Relaxed structures: P4/nmm CaHBr(001) on P42/mnm SnO2(100)

6 cells of CaHBr(001) on 6 of SnO2(100), with [100] along [01-2]; the film is strained by +4.8% and −1.5% in the plane and −2.5% along its normal. The learned potential PET-MAD placed the film on the substrate, for up to three pairs of terminations. DFT then relaxed up to 6 Å on each side of the interface, with the rest of the substrate held and the rest of the film rigid, and the same atoms of each slab alone.

The interface (36 Br, 36 Ca, 36 H, 96 O and 48 Sn atoms), relaxed in r2SCAN+rVV10:
252
Lattice="6.4097 4.7519 0 -6.4097 9.5039 0 0 0 56" pbc="T T F"
O -0.001 1.725 7.032
O -3.206 6.477 7.032
O -0.001 6.477 7.032
O 3.204 6.477 7.032
O -3.206 11.229 7.032
O -0.001 11.229 7.032
Sn 1.601 2.321 8.066
Sn -1.603 7.073 8.066
Sn 1.601 7.073 8.066
Sn 4.806 7.073 8.066
Sn -1.603 11.825 8.066
Sn 1.601 11.825 8.066
O 0 3.425 8.925
O 3.205 3.425 8.925
O -3.205 8.177 8.925
O 0 8.177 8.925
O 3.205 8.177 8.925
O 0 12.929 8.925
O -1.604 5.725 9.583
O 1.601 5.725 9.583
O 4.806 5.725 9.583
O -4.809 10.477 9.583
O -1.604 10.477 9.583
O 1.601 10.477 9.583
Sn -0.001 0.005 10.468
Sn -3.206 4.757 10.468
Sn -0.001 4.757 10.468
Sn 3.203 4.757 10.468
Sn -3.206 9.509 10.468
Sn -0.001 9.509 10.468
O -1.604 3.822 11.375
O 1.601 3.822 11.375
O 4.806 3.822 11.375
O -4.809 8.574 11.375
O -1.604 8.574 11.375
O 1.601 8.574 11.375
O 0 1.451 11.927
O -3.205 6.203 11.927
O 0 6.203 11.927
O 3.205 6.203 11.927
O -3.205 10.955 11.927
O 0 10.955 11.927
Sn -1.602 2.376 12.84
Sn 1.602 2.376 12.84
Sn -4.807 7.128 12.84
Sn -1.602 7.128 12.84
Sn 1.602 7.128 12.84
Sn -1.602 11.88 12.84
O 0 3.3 13.763
O 3.205 3.3 13.763
O -3.205 8.052 13.763
O 0 8.052 13.763
O 3.205 8.052 13.763
O 0 12.803 13.763
O -1.602 5.676 14.292
O 1.602 5.676 14.292
O 4.807 5.676 14.292
O -4.807 10.427 14.292
O -1.602 10.427 14.292
O 1.602 10.427 14.292
Sn 0 0 15.216
Sn -3.205 4.752 15.216
Sn 0 4.752 15.216
Sn 3.205 4.752 15.216
Sn -3.205 9.504 15.216
Sn 0 9.504 15.216
O -1.602 3.828 16.139
O 1.602 3.828 16.139
O 4.807 3.828 16.139
O -4.807 8.58 16.139
O -1.602 8.58 16.139
O 1.602 8.58 16.139
O 0 1.452 16.668
O -3.205 6.204 16.668
O 0 6.204 16.668
O 3.205 6.204 16.668
O -3.205 10.956 16.668
O 0 10.956 16.668
Sn -1.602 2.376 17.592
Sn 1.602 2.376 17.592
Sn -4.807 7.128 17.592
Sn -1.602 7.128 17.592
Sn 1.602 7.128 17.592
Sn -1.602 11.88 17.592
O 0 3.3 18.515
O 3.205 3.3 18.515
O -3.205 8.052 18.515
O 0 8.052 18.515
O 3.205 8.052 18.515
O 0 12.803 18.515
O -1.602 5.676 19.044
O 1.602 5.676 19.044
O 4.807 5.676 19.044
O -4.807 10.427 19.044
O -1.602 10.427 19.044
O 1.602 10.427 19.044
Sn 0 0 19.968
Sn -3.205 4.752 19.968
Sn 0 4.752 19.968
Sn 3.205 4.752 19.968
Sn -3.205 9.504 19.968
Sn 0 9.504 19.968
O -1.605 3.82 20.872
O 1.603 3.82 20.873
O 4.808 3.821 20.871
O -4.809 8.573 20.876
O -1.601 8.572 20.869
O 1.603 8.574 20.878
O -0.001 1.441 21.428
O -3.211 6.192 21.428
O 0.009 6.19 21.435
O 3.2 6.192 21.437
O -3.205 10.941 21.434
O 0.003 10.944 21.433
Sn 1.601 2.383 22.335
Sn -4.809 7.135 22.343
Sn -1.603 7.129 22.324
Sn 1.606 7.14 22.347
Sn 4.804 7.13 22.334
Sn -1.599 11.885 22.33
O -0.01 3.361 23.195
O 3.213 3.36 23.2
O -3.202 8.115 23.194
O -0.003 8.111 23.205
O 3.211 8.111 23.228
O -0.005 12.863 23.22
O -1.605 5.806 23.863
O 1.606 5.828 23.914
O 4.807 5.798 23.878
O -4.815 10.569 23.885
O -1.595 10.571 23.886
O 1.599 10.565 23.9
Sn 0.002 4.694 24.71
Sn 3.204 4.678 24.73
Sn -0.002 9.429 24.733
Sn -3.204 9.457 24.706
Sn 3.203 9.462 24.747
Sn -0.001 14.198 24.742
O 1.595 3.949 25.658
O -4.791 8.786 25.709
O -1.619 8.805 25.725
O 1.601 8.78 25.738
O -1.591 4.138 25.777
O 4.802 4.119 25.799
Br -3.694 5.989 28.376
Br -2.695 11.438 28.372
Br -1.591 2.717 28.515
Br 1.611 5.21 28.516
Br -0.48 8.324 28.554
Br -5.907 9.109 28.565
Ca 1.079 2.373 29.795
Ca 4.272 4.755 29.797
Ca -1.061 5.555 29.797
Ca 2.159 7.932 29.794
Ca -3.191 8.719 29.767
Ca 0.005 11.095 29.798
H 2.682 3.554 31.037
H 0.011 3.966 31.046
H -2.662 4.378 31.04
H -2.138 7.133 31.045
H -4.789 7.515 31.041
H 1.102 9.533 31.047
H -1.6 9.919 31.044
H -4.251 10.302 31.046
H -1.084 12.656 31.048
H -0.525 1.192 31.073
H 3.213 6.341 31.067
H 0.545 6.737 31.07
Ca -1.593 2.777 32.316
Ca 1.612 5.155 32.319
Ca -3.726 5.951 32.338
Ca -0.522 8.325 32.302
Ca -5.866 9.11 32.302
Ca -2.665 11.485 32.338
Br 1.078 2.382 33.588
Br 4.283 4.758 33.588
Br -1.058 5.55 33.588
Br 2.146 7.926 33.588
Br -3.195 8.718 33.588
Br 0.01 11.094 33.588
Br -1.593 2.781 36.178
Br 1.611 5.157 36.178
Br -3.73 5.949 36.178
Br -0.525 8.325 36.178
Br -5.867 9.117 36.178
Br -2.662 11.493 36.178
Ca 1.077 2.384 37.45
Ca 4.282 4.76 37.45
Ca -1.059 5.552 37.45
Ca 2.146 7.928 37.45
Ca -3.196 8.72 37.45
Ca 0.009 11.096 37.45
H -0.525 1.195 38.723
H 2.68 3.571 38.723
H 0.007 3.969 38.725
H -2.662 4.363 38.723
H 3.212 6.344 38.725
H 0.543 6.739 38.723
H -2.129 7.136 38.725
H -4.798 7.531 38.723
H 1.076 9.512 38.725
H -1.593 9.907 38.723
H -4.266 10.304 38.725
H -1.061 12.68 38.725
Ca -1.593 2.78 39.997
Ca 1.612 5.156 39.997
Ca -3.729 5.948 39.997
Ca -0.525 8.324 39.997
Ca -5.866 9.116 39.997
Ca -2.661 11.492 39.997
Br 1.078 2.382 41.27
Br 4.283 4.758 41.27
Br -1.058 5.55 41.27
Br 2.146 7.926 41.27
Br -3.195 8.718 41.27
Br 0.01 11.094 41.27
Br -1.593 2.781 43.86
Br 1.611 5.157 43.86
Br -3.73 5.949 43.86
Br -0.525 8.325 43.86
Br -5.867 9.117 43.86
Br -2.662 11.493 43.86
Ca 1.072 2.385 45.125
Ca 4.277 4.761 45.125
Ca -1.065 5.553 45.125
Ca 2.14 7.929 45.125
Ca -3.201 8.721 45.125
Ca 0.003 11.097 45.125
H -0.523 1.199 46.399
H 2.682 3.575 46.399
H 0.003 3.97 46.402
H -2.66 4.367 46.399
H 3.208 6.346 46.402
H 0.545 6.743 46.399
H -2.134 7.138 46.402
H -4.796 7.535 46.399
H 1.071 9.514 46.402
H -1.592 9.911 46.399
H -4.27 10.306 46.402
H -1.065 12.682 46.402
Ca -1.592 2.785 47.664
Ca 1.613 5.161 47.664
Ca -3.728 5.953 47.664
Ca -0.523 8.329 47.664
Ca -5.865 9.12 47.664
Ca -2.66 11.497 47.664
Br 1.08 2.388 48.995
Br 4.284 4.764 48.995
Br -1.057 5.556 48.995
Br 2.148 7.932 48.995
Br -3.194 8.724 48.995
Br 0.011 11.1 48.995

The strained slab of P4/nmm CaHBr(001) alone (36 Br, 36 Ca and 36 H atoms), relaxed in r2SCAN+rVV10:
108
Lattice="6.4097 4.7519 0 -6.4097 9.5039 0 0 0 33.6" pbc="T T F"
Br -1.596 2.782 6.53
Br 1.609 5.159 6.53
Br -3.731 5.951 6.528
Br -0.525 8.328 6.53
Br -5.869 9.117 6.53
Br -2.666 11.496 6.53
Ca 1.075 2.39 7.857
Ca 4.279 4.767 7.857
Ca -1.061 5.559 7.857
Ca 2.144 7.935 7.857
Ca -3.197 8.727 7.854
Ca 0.008 11.105 7.856
H -0.53 1.2 9.123
H 2.675 3.575 9.124
H 0.006 3.972 9.125
H -2.665 4.368 9.124
H 3.211 6.347 9.126
H 0.539 6.744 9.124
H -2.13 7.139 9.124
H -4.802 7.535 9.123
H 1.078 9.518 9.125
H -1.597 9.911 9.124
H -4.267 10.306 9.124
H -1.064 12.684 9.124
Ca -1.595 2.783 10.398
Ca 1.61 5.159 10.399
Ca -3.734 5.948 10.4
Ca -0.528 8.327 10.396
Ca -5.868 9.119 10.398
Ca -2.663 11.494 10.398
Br 1.076 2.382 11.665
Br 4.281 4.758 11.665
Br -1.061 5.55 11.665
Br 2.144 7.926 11.665
Br -3.197 8.718 11.665
Br 0.008 11.094 11.665
Br -1.596 2.781 14.255
Br 1.609 5.157 14.255
Br -3.732 5.949 14.255
Br -0.527 8.325 14.255
Br -5.869 9.117 14.255
Br -2.664 11.493 14.255
Ca 1.075 2.384 15.527
Ca 4.28 4.76 15.527
Ca -1.061 5.552 15.527
Ca 2.143 7.928 15.527
Ca -3.198 8.72 15.527
Ca 0.007 11.096 15.527
H -0.527 1.195 16.8
H 2.677 3.571 16.8
H 0.005 3.969 16.802
H -2.664 4.363 16.8
H 3.21 6.344 16.802
H 0.541 6.739 16.8
H -2.131 7.136 16.802
H -4.801 7.531 16.8
H 1.073 9.512 16.802
H -1.596 9.907 16.8
H -4.268 10.304 16.802
H -1.063 12.68 16.802
Ca -1.595 2.78 18.074
Ca 1.61 5.156 18.074
Ca -3.732 5.948 18.074
Ca -0.527 8.324 18.074
Ca -5.868 9.116 18.074
Ca -2.663 11.492 18.074
Br 1.076 2.382 19.347
Br 4.281 4.758 19.347
Br -1.061 5.55 19.347
Br 2.144 7.926 19.347
Br -3.197 8.718 19.347
Br 0.008 11.094 19.347
Br -1.596 2.781 21.937
Br 1.609 5.157 21.937
Br -3.732 5.949 21.937
Br -0.527 8.325 21.937
Br -5.869 9.117 21.937
Br -2.664 11.493 21.937
Ca 1.069 2.385 23.202
Ca 4.274 4.761 23.202
Ca -1.067 5.553 23.202
Ca 2.138 7.929 23.202
Ca -3.204 8.721 23.202
Ca 0.001 11.097 23.202
H -0.526 1.199 24.477
H 2.679 3.575 24.477
H 0.001 3.97 24.479
H -2.662 4.367 24.477
H 3.206 6.346 24.479
H 0.543 6.743 24.477
H -2.136 7.138 24.479
H -4.799 7.535 24.477
H 1.069 9.514 24.479
H -1.594 9.911 24.477
H -4.272 10.306 24.479
H -1.068 12.682 24.479
Ca -1.594 2.785 25.741
Ca 1.611 5.161 25.741
Ca -3.73 5.953 25.741
Ca -0.526 8.329 25.741
Ca -5.867 9.12 25.741
Ca -2.662 11.497 25.741
Br 1.077 2.388 27.072
Br 4.282 4.764 27.072
Br -1.059 5.556 27.072
Br 2.146 7.932 27.072
Br -3.196 8.724 27.072
Br 0.009 11.1 27.072
